Relaxed structures: Pm-3m LaAlO3(110) on R-3m Bi2Te2S(0001)

4 cells of LaAlO3(110) on 5 of Bi2Te2S(0001), with [001] along [10-10]; the film is strained by −0.3% and −2.3% in the plane and +0.9% along its normal. The learned potential PET-MAD placed the film on the substrate, for up to three pairs of terminations. DFT then relaxed up to 6 Å on each side of the interface, with the rest of the substrate held and the rest of the film rigid, and the same atoms of each slab alone.

The interface (28 Al, 30 Bi, 28 La, 84 O, 15 S and 30 Te atoms), relaxed in r2SCAN+rVV10:
215
Lattice="0 7.3771 0 -10.648 -3.6886 0 0 0 61.44" pbc="T T F"
Te -10.642 -3.686 6.661
Te -8.512 0.003 6.661
Te -4.253 0.003 6.661
Te -6.383 3.692 6.661
Te -2.124 3.692 6.661
Bi -8.513 -2.454 8.432
Bi -10.643 1.235 8.432
Bi -6.384 1.235 8.432
Bi -2.124 1.235 8.432
Bi -4.254 4.924 8.432
S -10.643 -1.227 10.175
S -6.384 -1.227 10.175
S -8.514 2.462 10.175
S -4.254 2.462 10.175
S -2.125 6.15 10.175
Bi -8.518 0 11.899
Bi -4.259 0 11.899
Bi 0 0 11.899
Bi -6.389 3.689 11.899
Bi -2.13 3.689 11.899
Te -8.518 -2.459 13.676
Te -6.389 1.229 13.676
Te -2.13 1.23 13.676
Te -4.259 4.918 13.676
Te 0 4.918 13.676
Te -6.389 -1.23 16.855
Te -8.518 2.459 16.855
Te -4.259 2.459 16.855
Te 0 2.459 16.855
Te -2.13 6.148 16.855
Bi -8.518 0 18.633
Bi -4.259 0 18.633
Bi 0 0 18.633
Bi -6.389 3.689 18.633
Bi -2.13 3.689 18.633
S -8.518 -2.459 20.363
S -6.389 1.229 20.363
S -2.13 1.23 20.363
S -4.259 4.918 20.363
S 0 4.918 20.363
Bi -6.389 -1.23 22.093
Bi -8.518 2.459 22.093
Bi -4.259 2.459 22.093
Bi 0 2.459 22.093
Bi -2.13 6.148 22.093
Te -8.518 0 23.87
Te -4.259 0 23.87
Te 0 0 23.87
Te -6.389 3.689 23.87
Te -2.13 3.689 23.87
Te -8.518 -2.459 27.049
Te -6.389 1.229 27.049
Te -2.13 1.23 27.049
Te -4.259 4.918 27.049
Te 0 4.918 27.049
Bi -6.389 -1.23 28.826
Bi -8.518 2.459 28.826
Bi -4.259 2.459 28.826
Bi 0 2.459 28.826
Bi -2.13 6.148 28.826
S -8.531 -0.001 30.534
S -4.255 -0.01 30.507
S -10.637 3.68 30.535
S -6.386 3.682 30.571
S -2.149 3.7 30.579
Bi -6.378 1.208 32.234
Bi -8.529 -2.469 32.295
Bi -10.646 1.174 32.267
Bi -2.134 1.233 32.255
Bi -4.268 4.87 32.31
Te -8.486 2.436 33.978
Te -4.274 2.426 34.014
Te -2.097 6.135 34.018
Te -6.412 -1.24 34.078
Te -0.036 2.437 34.057
O -9.148 -3.082 36.58
O -9.146 0.558 36.578
O -3.82 0.583 36.579
O -3.814 4.27 36.587
O -5.635 2.427 37.424
La -8.128 -1.262 37.537
O -5.582 -1.263 37.53
La -8.147 2.427 37.539
O -0.303 2.427 37.495
La -2.815 6.115 37.526
O -0.272 6.115 37.466
La -2.813 2.426 37.571
Al -10.618 -3.107 37.668
Al -10.618 0.582 37.667
Al -5.293 0.592 37.666
Al -5.292 4.26 37.668
O -6.82 0.598 38.833
O -1.496 0.569 38.837
O -6.821 4.255 38.833
O -1.497 4.284 38.837
O -9.543 -3.109 39.114
O -9.542 0.585 39.112
O -4.218 0.622 39.112
O -4.22 4.231 39.116
O -8.088 -1.262 40.29
La -5.474 -1.262 40.323
Al -8.116 0.582 40.302
Al -2.792 0.583 40.305
O -8.099 2.426 40.313
La -5.483 2.426 40.345
O -2.744 2.426 40.31
La -0.149 2.427 40.336
Al -8.116 4.271 40.302
Al -2.792 4.27 40.305
O -2.796 6.115 40.295
La -0.155 6.115 40.331
O -6.75 0.578 41.619
O -1.426 0.571 41.62
O -6.749 4.275 41.619
O -1.425 4.281 41.62
O -9.403 -3.099 41.713
O -9.403 0.575 41.713
O -4.08 0.587 41.713
O -4.079 4.266 41.714
La -8.119 -1.263 43.014
O -5.456 -1.262 43.015
Al -5.458 0.582 43.014
Al -0.134 0.582 43.014
La -8.119 2.426 43.014
O -5.456 2.426 43.015
La -2.795 2.426 43.014
O -0.132 2.426 43.015
Al -5.458 4.271 43.014
Al -0.134 4.271 43.014
La -2.795 6.115 43.014
O -0.132 6.115 43.015
O -9.452 -3.107 44.361
O -9.452 0.582 44.361
O -6.789 0.582 44.362
O -4.128 0.582 44.361
O -1.465 0.582 44.362
O -6.789 4.27 44.362
O -4.128 4.271 44.361
O -1.465 4.27 44.362
O -8.118 -1.262 45.709
La -5.457 -1.263 45.708
Al -8.12 0.582 45.708
Al -2.796 0.582 45.708
O -8.118 2.426 45.709
La -5.457 2.426 45.708
O -2.794 2.426 45.709
La -0.133 2.426 45.708
Al -8.12 4.271 45.708
Al -2.796 4.271 45.708
O -2.794 6.115 45.709
La -0.133 6.114 45.708
O -9.451 -3.107 47.056
O -9.451 0.582 47.056
O -6.79 0.582 47.055
O -4.127 0.582 47.056
O -1.466 0.582 47.055
O -6.79 4.271 47.055
O -4.127 4.27 47.056
O -1.466 4.271 47.055
La -8.119 -1.263 48.402
O -5.456 -1.262 48.402
Al -5.458 0.582 48.402
Al -0.134 0.582 48.402
La -8.119 2.426 48.402
O -5.456 2.426 48.402
La -2.795 2.426 48.402
O -0.132 2.426 48.402
Al -5.458 4.271 48.402
Al -0.134 4.271 48.402
La -2.795 6.115 48.402
O -0.132 6.115 48.402
O -9.408 -3.108 49.697
O -9.408 0.581 49.697
O -4.084 0.581 49.697
O -4.084 4.27 49.697
O -6.759 0.581 49.777
O -1.435 0.582 49.777
O -6.759 4.27 49.777
O -1.435 4.27 49.777
O -8.099 -1.263 51.097
La -5.479 -1.26 51.069
Al -8.113 0.582 51.099
Al -2.789 0.582 51.099
O -8.099 2.426 51.097
La -5.479 2.429 51.069
O -2.775 2.426 51.097
La -0.154 2.429 51.069
Al -8.113 4.27 51.099
Al -2.789 4.27 51.099
O -2.775 6.115 51.097
La -0.154 6.117 51.069
O -9.536 -3.108 52.299
O -9.536 0.581 52.299
O -4.212 0.58 52.299
O -4.212 4.269 52.299
O -6.804 0.582 52.545
O -1.48 0.582 52.545
O -6.804 4.27 52.545
O -1.48 4.27 52.545
Al -10.613 -3.106 53.754
La -8.154 -1.26 53.828
Al -10.613 0.583 53.754
Al -5.289 0.583 53.754
La -8.154 2.429 53.828
La -2.83 2.429 53.828
Al -5.289 4.271 53.754
La -2.83 6.118 53.828
O -5.623 -1.262 53.97
O -5.623 2.427 53.97
O -0.299 2.427 53.97
O -0.299 6.116 53.97
O -9.108 -3.107 54.822
O -9.108 0.582 54.822
O -3.784 0.582 54.822
O -3.784 4.271 54.822

The strained slab of Pm-3m LaAlO3(110) alone (28 Al, 28 La and 84 O atoms), relaxed in r2SCAN+rVV10:
140
Lattice="0 7.3771 0 -10.648 -3.6886 0 0 0 32" pbc="T T F"
O -9.116 -3.106 6.878
O -9.116 0.582 6.878
O -3.792 0.582 6.878
O -3.792 4.271 6.878
O -5.616 -1.262 7.741
O -5.615 2.427 7.742
O -0.291 2.427 7.742
O -0.291 6.115 7.741
La -8.138 -1.262 7.84
La -8.138 2.427 7.839
La -2.814 2.427 7.839
La -2.814 6.115 7.839
Al -10.605 -3.106 7.948
Al -10.605 0.582 7.948
Al -5.281 0.582 7.948
Al -5.281 4.271 7.948
O -6.804 0.583 9.139
O -1.48 0.582 9.14
O -6.804 4.271 9.14
O -1.48 4.271 9.14
O -9.536 -3.106 9.403
O -9.536 0.583 9.403
O -4.212 0.582 9.403
O -4.212 4.272 9.403
O -8.091 -1.262 10.597
La -5.474 -1.262 10.625
Al -8.111 0.583 10.598
Al -2.787 0.583 10.598
O -8.091 2.427 10.597
La -5.474 2.427 10.624
O -2.768 2.427 10.597
La -0.15 2.427 10.625
Al -8.111 4.271 10.598
Al -2.787 4.271 10.598
O -2.767 6.115 10.597
La -0.15 6.115 10.624
O -6.749 0.582 11.917
O -1.425 0.583 11.917
O -6.749 4.271 11.917
O -1.425 4.271 11.917
O -9.401 -3.106 12.006
O -9.401 0.582 12.006
O -4.077 0.582 12.006
O -4.077 4.271 12.006
La -8.115 -1.262 13.306
O -5.452 -1.262 13.306
Al -5.454 0.582 13.306
Al -0.13 0.582 13.306
La -8.115 2.426 13.306
O -5.452 2.427 13.306
La -2.791 2.426 13.306
O -0.128 2.427 13.306
Al -5.454 4.271 13.306
Al -0.13 4.271 13.306
La -2.791 6.115 13.306
O -0.128 6.115 13.306
O -9.448 -3.106 14.653
O -9.448 0.582 14.653
O -6.785 0.582 14.653
O -4.123 0.582 14.653
O -1.461 0.582 14.653
O -6.785 4.271 14.653
O -4.123 4.271 14.653
O -1.461 4.271 14.653
O -8.114 -1.262 16
La -5.453 -1.262 16
Al -8.116 0.582 15.999
Al -2.792 0.582 15.999
O -8.114 2.427 16
La -5.453 2.426 16
O -2.79 2.427 16
La -0.129 2.426 16
Al -8.116 4.271 15.999
Al -2.792 4.271 15.999
O -2.79 6.115 16
La -0.129 6.115 16
O -9.447 -3.107 17.347
O -9.447 0.582 17.347
O -6.786 0.582 17.346
O -4.123 0.582 17.347
O -1.462 0.582 17.346
O -6.786 4.271 17.346
O -4.123 4.271 17.347
O -1.462 4.271 17.346
La -8.115 -1.262 18.694
O -5.452 -1.262 18.694
Al -5.454 0.582 18.693
Al -0.13 0.582 18.693
La -8.115 2.426 18.694
O -5.452 2.427 18.694
La -2.791 2.426 18.694
O -0.128 2.427 18.694
Al -5.454 4.271 18.693
Al -0.13 4.271 18.693
La -2.791 6.115 18.694
O -0.128 6.115 18.694
O -9.404 -3.107 19.989
O -9.404 0.581 19.989
O -4.08 0.581 19.989
O -4.08 4.27 19.989
O -6.755 0.582 20.068
O -1.431 0.582 20.068
O -6.755 4.27 20.068
O -1.431 4.27 20.068
O -8.095 -1.262 21.388
La -5.474 -1.26 21.361
Al -8.109 0.582 21.39
Al -2.785 0.582 21.39
O -8.095 2.426 21.388
La -5.474 2.429 21.361
O -2.771 2.426 21.388
La -0.15 2.429 21.361
Al -8.109 4.271 21.39
Al -2.785 4.271 21.39
O -2.771 6.115 21.388
La -0.15 6.118 21.361
O -9.531 -3.108 22.59
O -9.531 0.581 22.59
O -4.207 0.581 22.59
O -4.207 4.269 22.59
O -6.8 0.582 22.836
O -1.476 0.582 22.836
O -6.8 4.271 22.836
O -1.476 4.271 22.836
Al -10.608 -3.105 24.046
Al -10.608 0.583 24.046
Al -5.285 0.583 24.046
Al -5.285 4.272 24.046
La -8.15 -1.259 24.12
La -8.15 2.429 24.12
La -2.826 2.429 24.12
La -2.826 6.118 24.12
O -5.619 -1.261 24.262
O -5.619 2.427 24.262
O -0.295 2.427 24.262
O -0.295 6.116 24.262
O -9.104 -3.106 25.114
O -9.104 0.582 25.114
O -3.78 0.582 25.114
O -3.78 4.271 25.114
